Relaxed structures: I4/mmm In(101) on Fd-3m CoCr2O4(111)

6 cells of In(101) on 2 of CoCr2O4(111), with [1-3-1] along [10-1]; the film is strained by +2.5% and +1.9% in the plane and −3.6% along its normal. The learned potential PET-MAD placed the film on the substrate, for up to three pairs of terminations. DFT then relaxed up to 6 Å on each side of the interface, with the rest of the substrate held and the rest of the film rigid, and the same atoms of each slab alone.

The interface (Co16Cr32In30O64), relaxed in r2SCAN+rVV10:
142
Lattice="5.8707 0 0 0 10.1684 0 0 0 46.08" pbc="T T F"
O 2.184 3.088 6.85
Cr 2.866 2.005 8.075
Co 1.737 4.456 8.063
Co 5.843 0.048 8.891
O 4.244 1.067 9.013
O 1.621 0.98 9.16
O 1.299 5.906 9.178
O 0.018 8.397 9.248
O 3.04 8.525 9.323
O 2.966 3.366 9.425
O 0.11 3.473 9.414
Cr 1.552 7.594 10.056
Cr 2.911 0.007 10.325
Cr 4.47 2.659 10.354
Cr 4.488 7.843 10.388
Cr 1.524 2.584 10.479
Cr 0.226 5.072 10.484
O 5.838 6.776 11.302
O 2.999 1.666 11.382
O 2.983 6.966 11.423
O 0.018 1.855 11.507
O 4.623 4.227 11.545
O 1.611 9.259 11.483
O 4.287 9.349 11.549
O 1.425 4.159 11.672
Co 0.061 0.013 12.195
Co 3.032 5.167 12.165
Cr 2.902 8.482 12.732
Cr 0.006 3.39 12.809
Co 5.866 6.782 13.322
Co 2.943 1.684 13.351
O 1.339 2.616 14.026
O 4.532 2.616 14.026
O 0 4.936 14.026
O 1.596 7.7 14.026
O 4.275 7.7 14.026
O 2.935 10.02 14.026
O 0 0 14.131
O 2.935 5.084 14.131
Cr 0 1.695 15.172
Cr 1.468 4.237 15.172
Cr 4.403 4.237 15.172
Cr 2.935 6.779 15.172
Cr 1.468 9.321 15.172
Cr 4.403 9.321 15.172
O 0 3.389 16.213
O 2.935 8.474 16.213
O 1.339 0.773 16.318
O 4.532 0.773 16.318
O 2.935 3.538 16.318
O 1.596 5.857 16.318
O 4.275 5.857 16.318
O 0 8.622 16.318
Co 2.935 1.695 16.969
Co 0 6.779 16.969
Cr 0 0 17.568
Cr 2.935 5.084 17.568
Co 0 3.389 18.168
Co 2.935 8.474 18.168
O 0 1.546 18.819
O 1.596 4.311 18.819
O 4.275 4.311 18.819
O 2.935 6.631 18.819
O 1.339 9.395 18.819
O 4.532 9.395 18.819
O 2.935 1.695 18.924
O 0 6.779 18.924
Cr 1.468 0.847 19.965
Cr 4.403 0.847 19.965
Cr 2.935 3.389 19.965
Cr 1.468 5.932 19.965
Cr 4.403 5.932 19.965
Cr 0 8.474 19.965
O 0 0 21.006
O 2.935 5.084 21.006
O 2.935 0.148 21.111
O 1.596 2.468 21.111
O 4.275 2.468 21.111
O 0 5.232 21.111
O 1.339 7.552 21.111
O 4.532 7.552 21.111
Co 0 3.391 21.75
Co 2.938 8.474 21.764
Cr 2.936 1.69 22.344
Cr 5.869 6.779 22.369
Co 2.943 5.097 22.965
Co 0 10.161 22.972
O 1.609 0.903 23.58
O 4.273 0.933 23.584
O 2.924 3.243 23.583
O 1.326 5.981 23.617
O 4.537 6.03 23.637
O 0.023 8.321 23.628
O 5.849 3.413 23.702
O 2.957 8.471 23.737
Cr 1.451 2.531 24.696
Cr 4.386 2.544 24.711
Cr 1.52 7.612 24.74
Cr 2.942 10.142 24.745
Cr 5.859 5.075 24.777
Cr 4.428 7.646 24.797
O 2.905 1.695 25.743
O 0 1.804 25.771
O 0.04 6.794 25.793
O 1.293 4.116 25.913
O 4.506 4.124 25.908
O 2.953 6.907 25.895
O 4.266 9.278 25.935
Co 2.922 5.058 26.514
Co 5.33 0.374 26.962
Cr 5.823 3.213 27.156
In 3.401 8.21 27.774
In 2.502 1.817 27.896
In 0.422 7.016 27.945
O 4.641 1.944 28.124
In 1.084 9.659 28.994
In 4.144 5.392 29.06
In 1.426 4.403 29.181
In 5.194 1.599 30.318
In 5.477 8.001 31.297
In 2.904 9.732 31.331
In 2.395 6.532 31.415
In 2.506 2.736 31.459
In 5.443 4.574 31.583
In 1.582 1.294 33.925
In 4.517 2.988 33.925
In 1.582 4.683 33.925
In 4.517 6.378 33.925
In 1.582 8.072 33.925
In 4.517 9.767 33.925
In 3.55 1.271 36.463
In 0.615 2.965 36.463
In 3.55 4.66 36.463
In 0.615 6.355 36.463
In 3.55 8.05 36.463
In 0.615 9.744 36.463
In 5.518 1.268 39.105
In 2.583 2.963 39.105
In 5.518 4.658 39.105
In 2.583 6.353 39.105
In 5.518 8.047 39.105
In 2.583 9.742 39.105

The strained slab of I4/mmm In(101) alone (In30), relaxed in r2SCAN+rVV10:
30
Lattice="5.8707 0 0 0 10.1684 0 0 0 24" pbc="T T F"
In 3.593 1.337 6.872
In 0.658 3.032 6.872
In 3.593 4.726 6.872
In 0.658 6.421 6.872
In 3.593 8.116 6.872
In 0.658 9.811 6.872
In 5.541 1.325 9.508
In 2.606 3.02 9.508
In 5.541 4.715 9.508
In 2.606 6.409 9.508
In 5.541 8.104 9.508
In 2.606 9.799 9.508
In 1.662 1.32 11.995
In 4.598 3.014 11.995
In 1.662 4.709 11.995
In 4.598 6.404 11.995
In 1.662 8.099 11.995
In 4.598 9.793 11.995
In 3.631 1.297 14.532
In 0.695 2.991 14.532
In 3.631 4.686 14.532
In 0.695 6.381 14.532
In 3.631 8.076 14.532
In 0.695 9.77 14.532
In 5.599 1.294 17.174
In 2.663 2.989 17.174
In 5.599 4.684 17.174
In 2.663 6.379 17.174
In 5.599 8.073 17.174
In 2.663 9.768 17.174
